Relaxed structures: Fd-3m Mg2GeO4(111) on P63/mmc MoSe2(0001)

2 cells of Mg2GeO4(111) on 6 of MoSe2(0001), with [1-10] along [1-100]; the film is strained by −1.4% and −1.4% in the plane and +0.8% along its normal. The learned potential PET-MAD placed the film on the substrate, for up to three pairs of terminations. DFT then relaxed up to 6 Å on each side of the interface, with the rest of the substrate held and the rest of the film rigid, and the same atoms of each slab alone.

The interface (16 Ge, 32 Mg, 24 Mo, 64 O and 48 Se atoms), relaxed in r2SCAN+rVV10:
184
Lattice="0 5.733 0 -9.9299 0 0 0 0 57.6" pbc="T T F"
Se -8.27 0.955 6.898
Se -4.96 0.955 6.898
Se -1.65 0.955 6.898
Se -9.925 3.822 6.898
Se -6.615 3.822 6.898
Se -3.305 3.822 6.898
Mo -9.927 1.91 8.552
Mo -6.617 1.91 8.552
Mo -3.307 1.91 8.552
Mo -8.272 4.777 8.552
Mo -4.962 4.777 8.552
Mo -1.652 4.777 8.552
Se -8.273 0.954 10.201
Se -4.963 0.954 10.201
Se -1.653 0.954 10.201
Se -9.928 3.821 10.201
Se -6.617 3.821 10.201
Se -3.308 3.821 10.201
Se -6.62 1.911 13.486
Se -3.31 1.911 13.486
Se 0 1.911 13.486
Se -8.275 4.777 13.486
Se -4.965 4.777 13.486
Se -1.655 4.777 13.486
Mo -8.275 0.956 15.145
Mo -4.965 0.956 15.145
Mo -1.655 0.956 15.145
Mo -6.62 3.822 15.145
Mo -3.31 3.822 15.145
Mo 0 3.822 15.145
Se -6.62 1.911 16.805
Se -3.31 1.911 16.805
Se 0 1.911 16.805
Se -8.275 4.777 16.805
Se -4.965 4.777 16.805
Se -1.655 4.777 16.805
Se -8.275 0.956 20.049
Se -4.965 0.956 20.049
Se -1.655 0.956 20.049
Se -6.62 3.822 20.049
Se -3.31 3.822 20.049
Se 0 3.822 20.049
Mo -6.62 1.911 21.708
Mo -3.31 1.911 21.708
Mo 0 1.911 21.708
Mo -8.275 4.777 21.708
Mo -4.965 4.777 21.708
Mo -1.655 4.777 21.708
Se -8.275 0.956 23.368
Se -4.965 0.956 23.368
Se -1.655 0.956 23.368
Se -6.62 3.822 23.368
Se -3.31 3.822 23.368
Se 0 3.822 23.368
Se -6.626 1.922 26.623
Se -3.325 1.92 26.641
Se -0.005 1.926 26.622
Se -4.974 4.786 26.619
Se -1.665 4.784 26.616
Se -8.28 4.791 26.653
Mo -4.995 0.946 28.289
Mo -8.278 0.999 28.29
Mo -1.65 0.954 28.276
Mo -6.598 3.819 28.289
Mo -0.034 3.826 28.287
Mo -3.322 3.855 28.287
Se -3.323 1.922 29.903
Se -0.018 1.911 29.949
Se -8.269 4.791 29.918
Se -6.616 1.929 29.966
Se -4.966 4.783 29.977
Se -1.681 4.797 29.954
Mg -9.513 3.671 32.363
Mg -2.848 1.448 32.539
Mg -7.248 5.47 32.49
O -1.21 0.57 33.043
O -8.562 2.168 33.029
O -1.338 3.407 32.992
O -6.336 3.865 33.005
O -3.578 5.366 32.955
O -6.06 0.992 33.122
O -8.833 5.087 33.358
O -3.881 2.658 33.455
Ge -6.928 2.382 33.739
Ge -2.065 4.877 33.71
Mg -0.389 1.942 34.231
Mg -5.138 5.094 34.154
Ge -3.766 2.288 35.125
Ge -8.71 5.038 35.105
O -7.021 2.277 35.523
O -9.556 3.555 35.535
O -2.07 4.992 35.496
O -7.02 5.106 35.549
O -9.536 0.763 35.632
O -4.55 0.776 35.59
O -2.045 2.159 35.573
O -4.596 3.746 35.671
Mg -6.205 0.793 36.732
Mg -1.258 0.763 36.776
Mg -8.699 2.209 36.765
Mg -1.249 3.608 36.75
Mg -6.223 3.687 36.777
Mg -3.74 5.106 36.791
O -7.864 0.801 37.978
O -2.911 0.775 37.974
O -5.378 2.213 37.97
O -0.427 2.215 37.976
O -7.876 3.642 37.974
O -2.899 3.667 37.978
O -5.391 5.081 37.976
O -0.413 5.079 37.97
Ge -3.724 2.222 38.588
Ge -8.688 5.088 38.588
Mg -7.039 2.218 39.172
Mg -2.074 5.085 39.172
Ge -0.424 2.215 39.756
Ge -5.389 5.082 39.756
O -6.203 0.794 40.369
O -1.248 0.769 40.365
O -8.7 2.225 40.375
O -3.722 2.222 40.368
O -6.213 3.636 40.365
O -1.238 3.661 40.369
O -8.687 5.089 40.368
O -3.735 5.092 40.375
Mg -7.867 0.785 41.565
Mg -2.901 0.786 41.564
Mg -5.384 2.219 41.565
Mg -7.866 3.652 41.564
Mg -2.902 3.652 41.565
Mg -0.419 5.085 41.565
O -9.531 0.775 42.759
O -4.554 0.801 42.763
O -7.046 2.215 42.761
O -2.068 2.213 42.755
O -4.566 3.642 42.759
O -9.519 3.667 42.763
O -7.033 5.079 42.755
O -2.082 5.081 42.761
Ge -0.414 2.222 43.373
Ge -5.379 5.088 43.373
Mg -3.729 2.218 43.957
Mg -8.694 5.085 43.957
Ge -7.044 2.215 44.541
Ge -2.079 5.082 44.541
O -7.868 0.769 45.15
O -2.903 3.636 45.15
O -2.893 0.794 45.154
O -5.39 2.225 45.16
O -0.412 2.222 45.153
O -7.858 3.661 45.154
O -5.377 5.089 45.153
O -0.425 5.092 45.16
Mg -4.545 3.63 46.334
Mg -9.505 0.838 46.358
Mg -4.554 0.75 46.369
Mg -2.069 2.237 46.354
Mg -9.533 3.674 46.402
Mg -7.038 5.071 46.382
O -1.192 0.886 47.48
O -6.17 3.646 47.516
O -1.26 3.653 47.53
O -3.745 5.031 47.494
O -6.175 0.674 47.585
O -3.749 2.122 47.639
O -8.68 2.271 47.57
O -8.724 5.174 47.626
Ge -6.989 2.172 48.01
Ge -2.048 5.162 48
Mg -5.229 4.796 48.861
Mg -0.669 2.257 48.992
Ge -3.769 1.991 49.441
Ge -8.927 5.324 49.405
O -2.038 5.523 49.663
O -6.838 2.182 49.756
O -9.827 3.933 49.994
O -4.582 0.565 50.11
O -9.318 1.142 50.109
O -4.493 3.484 50.109
O -2.218 2.371 50.168
O -7.37 4.857 50.228
Mg -8.364 2.902 50.496
Mg -2.747 4.15 50.644
Mg -6.365 0.652 50.669

The strained slab of Fd-3m Mg2GeO4(111) alone (16 Ge, 32 Mg and 64 O atoms), relaxed in r2SCAN+rVV10:
112
Lattice="0 5.733 0 -9.9299 0 0 0 0 32" pbc="T T F"
Mg -9.551 3.749 6.927
Mg -7.156 5.458 6.929
Mg -2.918 1.395 6.963
O -1.366 3.408 7.422
O -3.637 5.36 7.411
O -1.259 0.54 7.458
O -8.586 2.229 7.455
O -6.323 3.866 7.468
O -6.056 1.026 7.563
O -8.782 5.198 7.759
O -3.849 2.666 7.894
Ge -2.13 4.855 8.144
Ge -6.95 2.392 8.177
Mg -0.438 1.912 8.635
Mg -5.154 5.103 8.635
Ge -8.696 5.079 9.526
Ge -3.764 2.294 9.558
O -9.551 3.596 9.93
O -2.084 4.999 9.931
O -4.553 0.789 10.037
O -2.041 2.167 10.011
O -7.034 2.289 9.961
O -7.011 5.126 9.983
O -9.542 0.787 10.054
O -4.597 3.748 10.113
Mg -6.205 0.811 11.174
Mg -1.261 0.775 11.211
Mg -8.705 2.234 11.187
Mg -1.25 3.624 11.174
Mg -6.225 3.698 11.214
Mg -3.743 5.116 11.229
O -7.867 0.816 12.41
O -2.914 0.79 12.406
O -5.38 2.228 12.401
O -0.429 2.23 12.408
O -7.879 3.657 12.406
O -2.902 3.683 12.41
O -5.394 5.096 12.408
O -0.416 5.095 12.401
Ge -3.726 2.237 13.019
Ge -8.691 5.104 13.019
Mg -7.041 2.233 13.603
Mg -2.076 5.1 13.603
Ge -0.426 2.231 14.188
Ge -5.391 5.097 14.188
O -6.206 0.81 14.801
O -1.251 0.785 14.796
O -8.703 2.241 14.807
O -3.724 2.238 14.799
O -6.216 3.651 14.796
O -1.241 3.676 14.801
O -8.689 5.104 14.799
O -3.737 5.107 14.807
Mg -7.869 0.8 15.996
Mg -2.903 0.801 15.996
Mg -5.387 2.234 15.996
Mg -7.868 3.667 15.996
Mg -2.905 3.667 15.996
Mg -0.422 5.1 15.996
O -9.534 0.79 17.191
O -4.557 0.816 17.195
O -7.049 2.23 17.193
O -2.071 2.228 17.186
O -9.522 3.683 17.195
O -4.569 3.657 17.191
O -7.035 5.095 17.186
O -2.084 5.096 17.193
Ge -0.416 2.237 17.804
Ge -5.381 5.104 17.804
Mg -3.731 2.233 18.388
Mg -8.696 5.1 18.388
Ge -7.046 2.231 18.973
Ge -2.081 5.097 18.973
O -7.871 0.785 19.581
O -2.896 0.81 19.586
O -5.392 2.241 19.591
O -0.414 2.238 19.584
O -7.861 3.676 19.586
O -2.906 3.651 19.581
O -5.379 5.104 19.584
O -0.428 5.107 19.591
Mg -4.556 0.766 20.8
Mg -9.508 0.854 20.789
Mg -2.072 2.253 20.785
Mg -4.548 3.645 20.765
Mg -9.535 3.689 20.834
Mg -7.04 5.087 20.813
O -1.195 0.901 21.912
O -6.173 3.661 21.948
O -3.748 5.046 21.926
O -6.177 0.69 22.017
O -8.683 2.286 22.001
O -1.263 3.668 21.961
O -3.751 2.137 22.07
O -8.727 5.189 22.058
Ge -6.991 2.188 22.441
Ge -2.051 5.177 22.431
Mg -5.231 4.811 23.293
Mg -0.671 2.272 23.424
Ge -8.929 5.339 23.837
Ge -3.772 2.006 23.873
O -2.041 5.538 24.095
O -6.84 2.197 24.187
O -9.83 3.949 24.426
O -4.585 0.58 24.542
O -9.32 1.157 24.541
O -4.495 3.499 24.54
O -2.221 2.386 24.599
O -7.373 4.872 24.66
Mg -8.367 2.917 24.928
Mg -6.368 0.667 25.101
Mg -2.75 4.166 25.075

The interface (16 Ge, 32 Mg, 24 Mo, 64 O and 48 Se atoms), relaxed in r2SCAN+rVV10:
184
Lattice="0 5.733 0 -9.9299 0 0 0 0 57.6" pbc="T T F"
Se -8.27 0.955 6.571
Se -4.96 0.955 6.571
Se -1.65 0.955 6.571
Se -9.925 3.822 6.571
Se -6.615 3.822 6.571
Se -3.305 3.822 6.571
Mo -9.927 1.91 8.226
Mo -6.617 1.91 8.226
Mo -3.307 1.91 8.226
Mo -8.272 4.777 8.226
Mo -4.962 4.777 8.226
Mo -1.652 4.777 8.226
Se -8.273 0.954 9.874
Se -4.963 0.954 9.874
Se -1.653 0.954 9.874
Se -9.928 3.821 9.874
Se -6.617 3.821 9.874
Se -3.308 3.821 9.874
Se -6.62 1.911 13.159
Se -3.31 1.911 13.159
Se 0 1.911 13.159
Se -8.275 4.777 13.159
Se -4.965 4.777 13.159
Se -1.655 4.777 13.159
Mo -8.275 0.956 14.819
Mo -4.965 0.956 14.819
Mo -1.655 0.956 14.819
Mo -6.62 3.822 14.819
Mo -3.31 3.822 14.819
Mo 0 3.822 14.819
Se -6.62 1.911 16.478
Se -3.31 1.911 16.478
Se 0 1.911 16.478
Se -8.275 4.777 16.478
Se -4.965 4.777 16.478
Se -1.655 4.777 16.478
Se -8.275 0.956 19.722
Se -4.965 0.956 19.722
Se -1.655 0.956 19.722
Se -6.62 3.822 19.722
Se -3.31 3.822 19.722
Se 0 3.822 19.722
Mo -6.62 1.911 21.382
Mo -3.31 1.911 21.382
Mo 0 1.911 21.382
Mo -8.275 4.777 21.382
Mo -4.965 4.777 21.382
Mo -1.655 4.777 21.382
Se -8.275 0.956 23.041
Se -4.965 0.956 23.041
Se -1.655 0.956 23.041
Se -6.62 3.822 23.041
Se -3.31 3.822 23.041
Se 0 3.822 23.041
Se -6.611 1.911 26.325
Se -3.302 1.909 26.335
Se -0.002 1.912 26.321
Se -8.268 4.764 26.33
Se -4.957 4.768 26.343
Se -1.659 4.758 26.339
Mo -1.648 0.94 27.983
Mo -8.276 0.954 27.972
Mo -4.956 0.954 27.986
Mo -9.926 3.817 27.996
Mo -6.613 3.812 28
Mo -3.311 3.81 28.01
Se -9.929 1.905 29.626
Se -6.626 1.889 29.625
Se -8.265 4.785 29.628
Se -3.285 1.875 29.651
Se -4.96 4.799 29.658
Se -1.664 4.766 29.656
O -8.27 2.857 31.872
O -4.938 2.848 32.01
O -0.028 5.73 31.992
Mg -9.081 1.454 32.884
Mg -6.667 2.844 32.896
Mg -9.065 4.274 32.875
Mg -4.175 1.501 33.048
Mg -4.2 4.219 33.04
Mg -1.536 5.711 33.06
O -3.304 5.72 34.029
O -8.244 5.725 34.121
O -5.807 1.386 34.161
O -0.834 1.449 34.183
O -3.263 2.863 34.196
O -5.816 4.317 34.162
O -0.824 4.255 34.181
O -8.261 2.853 34.34
Ge -6.649 5.721 34.823
Ge -1.621 2.855 34.857
Mg -9.861 5.721 35.348
Mg -5.028 2.855 35.364
Ge -3.306 5.72 35.92
Ge -8.274 2.854 36.054
O -4.135 1.422 36.529
O -4.136 4.287 36.532
O -1.654 5.719 36.527
O -9.112 1.398 36.632
O -6.591 2.853 36.644
O -1.652 2.854 36.626
O -9.112 4.311 36.629
O -6.618 5.72 36.6
Mg -5.788 1.42 37.796
Mg -0.824 1.42 37.797
Mg -3.306 2.853 37.797
Mg -5.789 4.287 37.797
Mg -0.823 4.286 37.796
Mg -8.271 5.72 37.797
O -7.441 1.404 38.995
O -2.488 1.43 38.991
O -9.92 2.859 38.987
O -4.969 2.857 38.993
O -7.453 4.297 38.991
O -2.477 4.271 38.995
O -4.955 5.726 38.987
O -0.004 5.724 38.993
Ge -8.266 2.85 39.605
Ge -3.301 5.716 39.605
Mg -1.651 2.854 40.189
Mg -6.616 5.72 40.189
Ge -4.966 2.857 40.773
Ge -0.001 5.723 40.773
O -5.78 1.411 41.386
O -0.825 1.436 41.382
O -8.264 2.849 41.385
O -3.312 2.846 41.392
O -5.79 4.302 41.382
O -0.815 4.277 41.386
O -8.277 5.713 41.392
O -3.299 5.716 41.385
Mg -7.444 1.42 42.581
Mg -2.478 1.42 42.581
Mg -9.926 2.853 42.581
Mg -7.443 4.286 42.581
Mg -2.479 4.287 42.581
Mg -4.961 5.72 42.581
O -9.108 1.43 43.776
O -4.132 1.404 43.78
O -6.61 2.859 43.772
O -1.659 2.857 43.778
O -9.097 4.271 43.78
O -4.143 4.297 43.776
O -6.624 5.724 43.778
O -1.645 5.726 43.772
Ge -4.956 2.85 44.389
Ge -9.921 5.716 44.389
Mg -8.271 2.854 44.974
Mg -3.306 5.72 44.974
Ge -1.656 2.857 45.558
Ge -6.621 5.723 45.558
O -2.52 1.447 46.146
O -7.405 4.262 46.135
O -0.019 0.012 46.151
O -7.47 1.42 46.15
O -4.961 2.797 46.191
O -0.009 2.931 46.175
O -2.464 4.279 46.2
O -4.966 5.678 46.183
Mg -8.998 4.387 47.249
Mg -1.674 0.07 47.257
Mg -9.156 1.515 47.355
Mg -6.618 2.767 47.427
Mg -4.152 4.187 47.42
Mg -4.177 1.344 47.503
O -8.427 0.093 48.446
O -8.338 2.986 48.443
O -3.239 5.596 48.421
O -0.824 1.323 48.493
O -5.844 1.24 48.654
O -5.844 4.194 48.675
O -3.341 2.679 48.858
Ge -6.827 5.594 49.195
Ge -1.676 2.386 49.631
O -1.307 4.214 49.815
Mg -9.704 0.272 50.112
Mg -5.067 2.958 50.144
Ge -2.843 5.23 50.107
Ge -8.177 3.029 50.255
O -7.904 4.837 50.585
O -9.684 2.219 50.699
O -2.065 0.981 50.76
O -6.786 2.243 50.849
O -4.035 4.431 50.994

The strained slab of Fd-3m Mg2GeO4(111) alone (16 Ge, 32 Mg and 64 O atoms), relaxed in r2SCAN+rVV10:
112
Lattice="0 5.733 0 -9.9299 0 0 0 0 33.6" pbc="T T F"
O -8.248 2.854 7.204
O -0.134 5.722 7.343
O -4.835 2.854 7.392
Mg -9.086 1.44 8.144
Mg -9.086 4.27 8.14
Mg -6.641 2.854 8.186
Mg -4.167 1.517 8.505
Mg -4.165 4.189 8.506
Mg -1.522 5.721 8.534
O -8.244 5.72 9.438
O -3.301 5.72 9.43
O -5.812 1.391 9.535
O -5.812 4.317 9.535
O -0.809 1.457 9.589
O -3.248 2.853 9.642
O -0.81 4.25 9.587
O -8.245 2.853 9.706
Ge -6.666 5.72 10.178
Ge -1.592 2.854 10.27
Mg -9.816 5.72 10.72
Mg -5.062 2.854 10.762
Ge -3.307 5.72 11.328
Ge -8.272 2.854 11.414
O -4.14 1.421 11.921
O -4.139 4.286 11.922
O -1.651 5.72 11.911
O -9.107 1.398 12.014
O -6.595 2.853 12.038
O -1.649 2.853 12.033
O -9.108 4.31 12.011
O -6.622 5.72 11.961
Mg -5.786 1.42 13.181
Mg -0.823 1.42 13.181
Mg -3.305 2.853 13.181
Mg -5.788 4.287 13.181
Mg -0.822 4.286 13.181
Mg -8.27 5.72 13.181
O -7.44 1.404 14.38
O -2.487 1.43 14.375
O -9.919 2.859 14.371
O -4.967 2.857 14.377
O -7.452 4.297 14.375
O -2.475 4.271 14.38
O -4.954 5.726 14.371
O -0.002 5.724 14.377
Ge -8.264 2.85 14.989
Ge -3.299 5.716 14.989
Mg -1.65 2.854 15.573
Mg -6.614 5.72 15.573
Ge -4.965 2.857 16.157
Ge 0 5.723 16.157
O -5.779 1.411 16.77
O -0.824 1.436 16.766
O -8.262 2.849 16.769
O -3.311 2.846 16.776
O -5.789 4.302 16.766
O -0.814 4.277 16.77
O -8.276 5.713 16.776
O -3.297 5.716 16.769
Mg -7.443 1.42 17.966
Mg -2.477 1.42 17.965
Mg -9.925 2.853 17.966
Mg -7.441 4.286 17.965
Mg -2.478 4.287 17.966
Mg -4.96 5.72 17.966
O -9.107 1.43 19.16
O -4.13 1.404 19.164
O -6.609 2.859 19.156
O -1.657 2.857 19.162
O -9.095 4.271 19.164
O -4.142 4.297 19.16
O -6.622 5.724 19.162
O -1.644 5.726 19.156
Ge -4.954 2.85 19.773
Ge -9.919 5.716 19.773
Mg -8.27 2.854 20.358
Mg -3.305 5.72 20.358
Ge -1.655 2.857 20.942
Ge -6.62 5.723 20.942
O -0.018 0.012 21.535
O -7.469 1.42 21.534
O -2.518 1.447 21.53
O -7.404 4.262 21.519
O -4.96 2.797 21.575
O -0.007 2.931 21.56
O -2.463 4.279 21.584
O -4.964 5.678 21.567
Mg -1.673 0.07 22.641
Mg -8.997 4.387 22.633
Mg -9.155 1.515 22.739
Mg -6.617 2.767 22.811
Mg -4.15 4.187 22.804
Mg -4.175 1.344 22.887
O -8.426 0.093 23.83
O -8.336 2.986 23.827
O -3.237 5.596 23.805
O -0.822 1.323 23.878
O -5.843 1.24 24.038
O -5.843 4.194 24.059
O -3.34 2.679 24.242
Ge -6.826 5.594 24.579
Ge -1.675 2.386 25.015
O -1.306 4.214 25.2
Mg -9.703 0.272 25.496
Mg -5.066 2.958 25.528
Ge -2.842 5.23 25.492
Ge -8.176 3.029 25.639
O -7.903 4.837 25.969
O -2.063 0.981 26.145
O -9.683 2.219 26.083
O -6.784 2.243 26.234
O -4.034 4.431 26.379

The interface (16 Ge, 32 Mg, 24 Mo, 64 O and 48 Se atoms), relaxed in r2SCAN+rVV10:
184
Lattice="0 5.733 0 -9.9299 0 0 0 0 60.48" pbc="T T F"
Se -8.27 0.955 7.8
Se -4.96 0.955 7.8
Se -1.65 0.955 7.8
Se -9.925 3.822 7.8
Se -6.615 3.822 7.8
Se -3.305 3.822 7.8
Mo -9.927 1.91 9.455
Mo -6.617 1.91 9.455
Mo -3.307 1.91 9.455
Mo -8.272 4.777 9.455
Mo -4.962 4.777 9.455
Mo -1.652 4.777 9.455
Se -8.273 0.954 11.104
Se -4.963 0.954 11.104
Se -1.653 0.954 11.104
Se -9.928 3.821 11.104
Se -6.617 3.821 11.104
Se -3.308 3.821 11.104
Se -6.62 1.911 14.389
Se -3.31 1.911 14.389
Se 0 1.911 14.389
Se -8.275 4.777 14.389
Se -4.965 4.777 14.389
Se -1.655 4.777 14.389
Mo -8.275 0.956 16.048
Mo -4.965 0.956 16.048
Mo -1.655 0.956 16.048
Mo -6.62 3.822 16.048
Mo -3.31 3.822 16.048
Mo 0 3.822 16.048
Se -6.62 1.911 17.707
Se -3.31 1.911 17.707
Se 0 1.911 17.707
Se -8.275 4.777 17.707
Se -4.965 4.777 17.707
Se -1.655 4.777 17.707
Se -8.275 0.956 20.952
Se -4.965 0.956 20.952
Se -1.655 0.956 20.952
Se -6.62 3.822 20.952
Se -3.31 3.822 20.952
Se 0 3.822 20.952
Mo -6.62 1.911 22.611
Mo -3.31 1.911 22.611
Mo 0 1.911 22.611
Mo -8.275 4.777 22.611
Mo -4.965 4.777 22.611
Mo -1.655 4.777 22.611
Se -8.275 0.956 24.27
Se -4.965 0.956 24.27
Se -1.655 0.956 24.27
Se -6.62 3.822 24.27
Se -3.31 3.822 24.27
Se 0 3.822 24.27
Se -6.634 1.921 27.54
Se -3.308 1.923 27.532
Se -8.286 4.794 27.546
Se -4.978 4.789 27.529
Se -1.659 4.795 27.542
Se -0.005 1.922 27.554
Mo -8.281 0.967 29.213
Mo -4.966 0.97 29.183
Mo -1.665 0.971 29.208
Mo -6.628 3.834 29.195
Mo -3.322 3.836 29.186
Mo -0.008 3.835 29.203
Se -6.607 1.916 30.843
Se -3.322 1.937 30.846
Se -4.973 4.799 30.844
Se -1.675 4.782 30.845
Se -0.011 1.929 30.875
Se -8.281 4.784 30.854
O -3.112 0.35 33.623
O -7.796 2.603 33.653
O -0.099 5.361 33.662
O -4.895 3.157 33.802
O -6.971 5.338 33.886
Mg -9.478 3.477 34.257
Ge -6.572 3.619 34.282
Ge -1.672 5.545 34.353
Mg -4.856 0.634 34.534
O -1.918 3.681 34.84
Ge -3.67 3.414 35.108
Ge -8.072 0.447 35.2
O -9.069 1.877 35.773
O -8.919 4.716 35.907
O -4.169 4.905 35.893
O -1.518 0.419 36.045
O -6.497 0.681 36.021
O -4.003 1.929 35.961
O -6.468 3.455 36.056
Mg -3.189 0.488 37.111
Mg -0.624 1.837 37.106
Mg -8.137 3.302 37.089
Mg -5.628 2.002 37.169
Mg -0.561 4.838 37.185
Mg -5.718 4.915 37.165
O -2.305 1.954 38.283
O -9.799 3.336 38.304
O -4.812 3.423 38.349
O -2.299 4.779 38.29
O -9.765 0.507 38.364
O -4.808 0.544 38.355
O -7.31 1.962 38.36
O -7.327 4.793 38.36
Ge -3.155 3.371 38.938
Ge -8.103 0.513 38.961
Mg -1.508 0.51 39.529
Mg -6.473 3.377 39.529
Ge -4.823 0.513 40.114
Ge -9.788 3.38 40.114
O -8.121 0.506 40.725
O -3.169 0.503 40.733
O -0.672 1.934 40.727
O -5.647 1.959 40.723
O -8.134 3.37 40.733
O -3.156 3.373 40.725
O -5.637 4.801 40.727
O -0.682 4.826 40.723
Mg -9.783 0.51 41.922
Mg -7.3 1.943 41.922
Mg -2.336 1.943 41.922
Mg -4.818 3.377 41.922
Mg -7.301 4.81 41.922
Mg -2.335 4.809 41.922
O -6.467 0.516 43.112
O -1.516 0.514 43.119
O -8.954 1.927 43.121
O -4 1.953 43.117
O -6.481 3.38 43.119
O -1.502 3.382 43.112
O -8.965 4.82 43.117
O -3.989 4.794 43.121
Ge -4.813 0.507 43.73
Ge -9.778 3.373 43.73
Mg -8.128 0.51 44.314
Mg -3.163 3.377 44.314
Ge -1.513 0.513 44.899
Ge -6.478 3.38 44.899
O -9.789 0.503 45.517
O -4.811 0.506 45.51
O -7.292 1.934 45.512
O -2.337 1.959 45.507
O -9.776 3.373 45.51
O -4.824 3.37 45.517
O -7.302 4.826 45.507
O -2.327 4.801 45.512
Mg -6.473 0.51 46.707
Mg -8.956 1.943 46.707
Mg -3.99 1.943 46.707
Mg -1.508 3.377 46.707
Mg -8.955 4.809 46.707
Mg -3.991 4.81 46.707
O -8.122 0.51 47.928
O -5.636 1.921 47.875
O -8.146 3.376 47.85
O -3.165 3.376 47.857
O -5.637 4.831 47.874
O -3.162 0.51 47.973
O -0.674 1.943 47.961
O -0.673 4.808 47.963
Ge -6.471 3.376 48.477
Ge -1.507 0.509 48.557
Mg -9.686 3.376 49.121
Mg -4.922 0.51 49.163
Ge -3.225 3.375 49.621
Ge -8.075 0.508 49.712
O -6.497 3.379 50.187
O -1.568 3.376 50.243
O -8.928 1.916 50.346
O -4.011 1.979 50.296
O -8.929 4.835 50.349
O -4.009 4.774 50.292
O -6.495 0.51 50.445
O -1.514 0.509 50.461
Mg -3.293 0.508 51.348
Mg -0.647 2.041 51.373
Mg -0.649 4.712 51.376
Mg -5.658 1.956 51.734
Mg -8.099 3.374 51.681
Mg -5.656 4.787 51.724
O -4.686 0.504 52.535
O -9.905 3.374 52.492
O -6.499 3.373 52.666

The strained slab of Fd-3m Mg2GeO4(111) alone (16 Ge, 32 Mg and 64 O atoms), relaxed in r2SCAN+rVV10:
112
Lattice="0 5.733 0 -9.9299 0 0 0 0 33.6" pbc="T T F"
O -3.122 0.459 7.274
O -0.123 5.587 7.332
O -7.041 1.622 7.461
O -4.846 3.526 7.454
O -7.599 4.546 7.504
Ge -6.533 3.245 7.992
Mg -9.434 3.814 8.017
Ge -1.692 5.689 8.029
Mg -4.83 0.52 8.22
O -1.877 3.787 8.485
Ge -8.026 0.515 8.73
Ge -3.62 3.455 8.768
O -8.997 2.066 9.294
O -4.034 1.944 9.549
O -6.442 0.452 9.6
O -4.078 4.907 9.638
O -1.52 0.517 9.724
O -8.954 4.911 9.666
O -6.452 3.336 9.753
Mg -0.54 1.883 10.726
Mg -3.175 0.549 10.79
Mg -5.662 1.895 10.815
Mg -8.134 3.41 10.754
Mg -5.663 4.822 10.831
Mg -0.597 4.891 10.865
O -2.278 1.985 11.932
O -4.802 0.519 12.012
O -9.761 0.551 12.031
O -7.318 1.959 11.987
O -9.788 3.378 11.961
O -4.805 3.367 12.007
O -7.297 4.801 12.03
O -2.303 4.807 11.965
Ge -8.098 0.516 12.614
Ge -3.147 3.382 12.594
Mg -1.5 0.517 13.186
Mg -6.465 3.384 13.186
Ge -4.815 0.52 13.77
Ge -9.78 3.386 13.77
O -8.113 0.513 14.382
O -3.162 0.51 14.389
O -0.665 1.941 14.383
O -5.64 1.966 14.379
O -8.127 3.376 14.389
O -3.148 3.379 14.382
O -5.63 4.807 14.383
O -0.675 4.832 14.379
Mg -9.776 0.517 15.579
Mg -7.292 1.949 15.578
Mg -2.329 1.95 15.579
Mg -4.811 3.383 15.579
Mg -7.293 4.816 15.579
Mg -2.327 4.816 15.578
O -6.46 0.522 16.769
O -1.508 0.52 16.775
O -8.946 1.934 16.777
O -3.993 1.96 16.773
O -6.473 3.387 16.775
O -1.495 3.389 16.769
O -8.958 4.826 16.773
O -3.981 4.801 16.777
Ge -4.805 0.513 17.386
Ge -9.77 3.38 17.386
Mg -8.12 0.517 17.971
Mg -3.155 3.384 17.971
Ge -1.505 0.52 18.555
Ge -6.47 3.386 18.555
O -9.781 0.51 19.174
O -4.803 0.513 19.166
O -7.285 1.941 19.168
O -2.33 1.966 19.164
O -9.768 3.379 19.166
O -4.816 3.376 19.174
O -7.295 4.832 19.164
O -2.32 4.807 19.168
Mg -6.466 0.517 20.363
Mg -8.948 1.95 20.363
Mg -3.982 1.949 20.363
Mg -1.501 3.383 20.363
Mg -8.947 4.816 20.363
Mg -3.983 4.816 20.363
O -5.628 1.928 21.532
O -8.139 3.383 21.507
O -3.157 3.383 21.514
O -5.63 4.838 21.53
O -8.115 0.517 21.584
O -3.154 0.517 21.63
O -0.667 1.949 21.618
O -0.665 4.814 21.619
Ge -6.463 3.382 22.133
Ge -1.499 0.515 22.213
Mg -4.915 0.516 22.819
Mg -9.678 3.382 22.778
Ge -3.217 3.381 23.277
Ge -8.067 0.515 23.368
O -6.49 3.386 23.844
O -1.56 3.383 23.899
O -4.002 4.78 23.949
O -8.92 1.923 24.003
O -4.003 1.986 23.953
O -8.921 4.841 24.006
O -6.487 0.517 24.102
O -1.506 0.516 24.117
Mg -3.285 0.514 25.005
Mg -0.639 2.047 25.029
Mg -0.641 4.718 25.032
Mg -8.091 3.381 25.338
Mg -5.65 1.963 25.39
Mg -5.648 4.794 25.38
O -9.897 3.381 26.148
O -4.678 0.51 26.191
O -6.492 3.379 26.322
